Relaxed structures: P63/mmc Co(0001) on I4/mmm TaNi2(001)

9 cells of Co(0001) on 5 of TaNi2(001), with [1-100] along [1-10]; the film is strained by +3.8% and −0.1% in the plane and −2.0% along its normal. The learned potential PET-MAD placed the film on the substrate, for up to three pairs of terminations. DFT then relaxed up to 6 Å on each side of the interface, with the rest of the substrate held and the rest of the film rigid, and the same atoms of each slab alone.

The interface (Co54Ni30Ta15), relaxed in r2SCAN+rVV10:
99
Lattice="3.1348 3.1348 0 -9.4045 6.2696 0 0 0 35.84" pbc="T T F"
Ni -1.573 1.565 6.96
Ni 1.562 1.565 6.96
Ni -4.708 4.7 6.96
Ni -1.573 4.7 6.96
Ni -4.708 7.835 6.96
Ta -3.139 3.131 8.185
Ta -0.004 3.131 8.185
Ta 3.13 3.131 8.185
Ta -6.274 6.266 8.185
Ta -3.139 6.266 8.185
Ni -1.57 1.569 9.538
Ni 1.565 1.569 9.538
Ni -4.704 4.704 9.538
Ni -1.57 4.704 9.538
Ni -4.704 7.838 9.538
Ni -3.137 3.136 10.804
Ni -0.002 3.136 10.804
Ni 3.133 3.136 10.804
Ni -6.272 6.27 10.804
Ni -3.137 6.27 10.804
Ta -1.567 1.567 12.109
Ta 1.567 1.567 12.109
Ta -4.702 4.702 12.109
Ta -1.567 4.702 12.109
Ta -4.702 7.837 12.109
Ni -0.005 0.003 13.427
Ni -3.133 3.132 13.418
Ni 0.002 3.128 13.427
Ni -6.272 6.269 13.42
Ni -3.142 6.264 13.415
Ni -1.569 1.563 14.7
Ni -4.712 4.692 14.676
Ni -1.561 4.692 14.686
Ni -7.837 7.834 14.702
Ni -4.714 7.842 14.689
Ta -3.142 3.13 16.002
Ta -0.003 3.129 16.036
Ta 3.131 3.132 16.039
Ta -6.274 6.258 16.011
Ta -3.147 6.257 15.984
Ni -1.599 1.579 17.204
Ni -4.717 4.674 17.174
Ni -1.6 4.724 17.194
Ni -7.826 7.812 17.206
Ni -4.685 7.802 17.197
Co -3.827 5.632 19.045
Co -0.324 2.053 19.077
Co 2.009 2.845 19.079
Co -4.627 3.098 19.092
Co -2.266 3.603 19.093
Co 0.135 4.434 19.087
Co -6.33 4.824 19.09
Co -8.146 6.432 19.084
Co -5.839 7.191 19.1
Co -1.492 1.026 21.01
Co 0.994 1.672 21.01
Co -0.783 3.421 21.044
Co -4.935 4.499 21.005
Co -2.503 5.152 21.004
Co -4.283 6.941 21.005
Co -6.018 8.656 21.05
Co -3.232 2.727 21.079
Co -6.708 6.205 21.077
Co -0.461 1.995 23.045
Co 1.966 2.702 23.046
Co -3.947 5.487 23.038
Co -2.216 3.737 23.055
Co 0.225 4.427 23.062
Co -6.385 4.777 23.05
Co -1.522 6.181 23.051
Co -8.14 6.523 23.062
Co -5.696 7.217 23.055
Co 0.95 1.671 25.005
Co -3.23 2.716 25.005
Co -0.792 3.413 25.005
Co 1.647 4.11 25.005
Co -4.971 4.458 25.005
Co -2.533 5.155 25.005
Co -6.713 6.2 25.005
Co -4.275 6.896 25.005
Co -6.016 8.638 25.005
Co -0.443 2.02 26.966
Co 1.995 2.716 26.966
Co -2.185 3.761 26.966
Co 0.253 4.458 26.966
Co -6.365 4.806 26.966
Co -3.926 5.503 26.966
Co -1.488 6.2 26.966
Co -8.106 6.548 26.966
Co -5.668 7.244 26.966
Co 0.95 1.671 28.927
Co -3.23 2.716 28.927
Co -0.792 3.413 28.927
Co 1.647 4.11 28.927
Co -4.971 4.458 28.927
Co -2.533 5.155 28.927
Co -6.713 6.2 28.927
Co -4.275 6.896 28.927
Co -6.016 8.638 28.927

The strained slab of P63/mmc Co(0001) alone (Co54), relaxed in r2SCAN+rVV10:
54
Lattice="3.1348 3.1348 0 -9.4045 6.2696 0 0 0 23.04" pbc="T T F"
Co -0.467 1.998 6.626
Co 1.971 2.695 6.626
Co -2.208 3.74 6.626
Co 0.23 4.436 6.626
Co -6.388 4.785 6.626
Co -3.95 5.481 6.626
Co -1.512 6.178 6.626
Co -8.13 6.526 6.626
Co -5.691 7.223 6.626
Co 0.95 1.681 8.525
Co -3.229 2.726 8.525
Co -0.791 3.422 8.525
Co 1.647 4.119 8.525
Co -4.971 4.467 8.525
Co -2.533 5.164 8.525
Co -6.712 6.209 8.525
Co -4.274 6.905 8.525
Co -6.016 8.647 8.525
Co -0.487 1.985 10.555
Co 1.951 2.681 10.555
Co -2.228 3.726 10.555
Co 0.21 4.423 10.555
Co -6.408 4.771 10.555
Co -3.97 5.468 10.555
Co -1.532 6.165 10.555
Co -8.15 6.513 10.555
Co -5.712 7.21 10.555
Co 0.934 1.664 12.501
Co -3.246 2.709 12.501
Co -0.808 3.405 12.501
Co 1.63 4.102 12.501
Co -4.988 4.45 12.501
Co -2.55 5.147 12.501
Co -6.729 6.192 12.501
Co -4.291 6.888 12.501
Co -6.033 8.63 12.501
Co -0.46 2.012 14.462
Co 1.978 2.709 14.462
Co -2.201 3.754 14.462
Co 0.237 4.45 14.462
Co -6.381 4.799 14.462
Co -3.943 5.495 14.462
Co -1.505 6.192 14.462
Co -8.123 6.54 14.462
Co -5.684 7.237 14.462
Co 0.934 1.664 16.423
Co -3.246 2.709 16.423
Co -0.808 3.405 16.423
Co 1.63 4.102 16.423
Co -4.988 4.45 16.423
Co -2.55 5.147 16.423
Co -6.729 6.192 16.423
Co -4.291 6.888 16.423
Co -6.033 8.63 16.423
